Relaxed structures: Pt(111) on Sr-ended SrHfO3(010) (orthorhombic perovskite structure)

The metal film is strained to fit the substrate, and the learned potential PET-MAD placed it. DFT then relaxed the substrate's upper half and the film's two nearest planes, with the rest of the film rigid.

The substrate's slab alone (12 Hf, 36 O and 12 Sr atoms), relaxed in r2SCAN+rVV10:
60
Lattice="5.7537 5.781 0 -11.5074 5.781 0 0 0 26.858" pbc="T T F"
O -4.426 4.439 5.5
O 1.328 4.439 5.5
O -9.958 7.33 5.503
O -4.205 7.33 5.503
O 1.549 7.33 5.503
O -4.426 10.22 5.5
Hf -5.697 2.867 5.801
Hf 0.056 2.867 5.801
Hf -8.687 5.758 5.801
Hf -2.933 5.758 5.801
Hf 2.821 5.758 5.801
Hf -5.697 8.648 5.801
O -1.362 1.367 6.042
O -7.269 4.258 6.043
O -1.515 4.258 6.043
O 4.238 4.258 6.043
O -7.115 7.149 6.042
O -1.362 7.149 6.042
Sr -2.845 2.738 7.725
O -5.348 2.977 7.725
O 0.405 2.977 7.725
Sr -5.786 5.629 7.725
Sr -0.032 5.629 7.725
O -9.036 5.868 7.725
O -3.282 5.868 7.725
O 2.471 5.868 7.725
Sr -8.598 8.519 7.725
Sr -2.845 8.519 7.725
O -5.348 8.758 7.725
Sr -5.786 11.41 7.725
O -1.185 1.203 9.551
O -7.442 4.093 9.552
O -1.688 4.093 9.552
O 4.065 4.093 9.552
O -6.939 6.984 9.551
O -1.185 6.984 9.551
Hf -5.736 2.92 9.819
Hf 0.018 2.92 9.819
Hf -8.646 5.809 9.819
Hf -2.892 5.809 9.819
Hf 2.861 5.809 9.819
Hf -5.736 8.701 9.819
O 1.714 1.733 10.037
O -4.587 4.623 10.038
O 1.167 4.623 10.038
O -4.04 7.514 10.037
O 1.714 7.514 10.037
O -4.587 10.404 10.038
Sr -0.117 0.222 11.658
Sr -2.758 3.112 11.658
Sr 2.996 3.112 11.658
Sr -5.871 6.003 11.658
Sr -0.117 6.003 11.658
Sr -2.758 8.893 11.658
O -0.337 2.755 11.81
O -8.288 5.645 11.81
O -2.534 5.645 11.81
O 3.22 5.645 11.81
O -6.091 8.536 11.81
O -0.337 8.536 11.81

The strained film alone (60 Pt atoms), relaxed in r2SCAN+rVV10:
60
Lattice="5.7537 5.781 0 -11.5074 5.781 0 0 0 26.858" pbc="T T F"
Pt -0.494 0.404 14.038
Pt 1.424 2.331 14.038
Pt -1.262 3.101 14.038
Pt -3.947 3.872 14.038
Pt 3.341 4.258 14.038
Pt -6.632 4.643 14.038
Pt 0.656 5.028 14.038
Pt -9.317 5.414 14.038
Pt -2.029 5.799 14.038
Pt -4.714 6.57 14.038
Pt 2.574 6.955 14.038
Pt -7.399 7.341 14.038
Pt -0.111 7.726 14.038
Pt -2.796 8.497 14.038
Pt -5.481 9.268 14.038
Pt -0.129 1.981 16.312
Pt -2.814 2.752 16.312
Pt -5.499 3.523 16.312
Pt 1.789 3.908 16.312
Pt -8.184 4.293 16.312
Pt -0.896 4.679 16.312
Pt -3.581 5.45 16.312
Pt 3.707 5.835 16.312
Pt -6.266 6.22 16.312
Pt 1.022 6.606 16.312
Pt -8.951 6.991 16.312
Pt -1.663 7.377 16.312
Pt -4.348 8.147 16.312
Pt -7.033 8.918 16.312
Pt -5.115 10.845 16.312
Pt -1.665 1.604 18.559
Pt -4.35 2.374 18.559
Pt 0.253 3.531 18.559
Pt -2.432 4.301 18.559
Pt -5.117 5.072 18.559
Pt 2.171 5.458 18.559
Pt -7.802 5.843 18.559
Pt -0.514 6.228 18.559
Pt -10.488 6.614 18.559
Pt -3.199 6.999 18.559
Pt -5.885 7.77 18.559
Pt -8.57 8.541 18.559
Pt -1.281 8.926 18.559
Pt -3.967 9.697 18.559
Pt -6.652 10.468 18.559
Pt -0.514 0.447 20.826
Pt 1.404 2.374 20.826
Pt -1.282 3.145 20.826
Pt -3.967 3.916 20.826
Pt 3.321 4.301 20.826
Pt -6.652 4.687 20.826
Pt 0.636 5.072 20.826
Pt -9.337 5.458 20.826
Pt -2.049 5.843 20.826
Pt -4.734 6.614 20.826
Pt 2.554 6.999 20.826
Pt -7.419 7.385 20.826
Pt -0.131 7.77 20.826
Pt -2.816 8.541 20.826
Pt -5.501 9.312 20.826
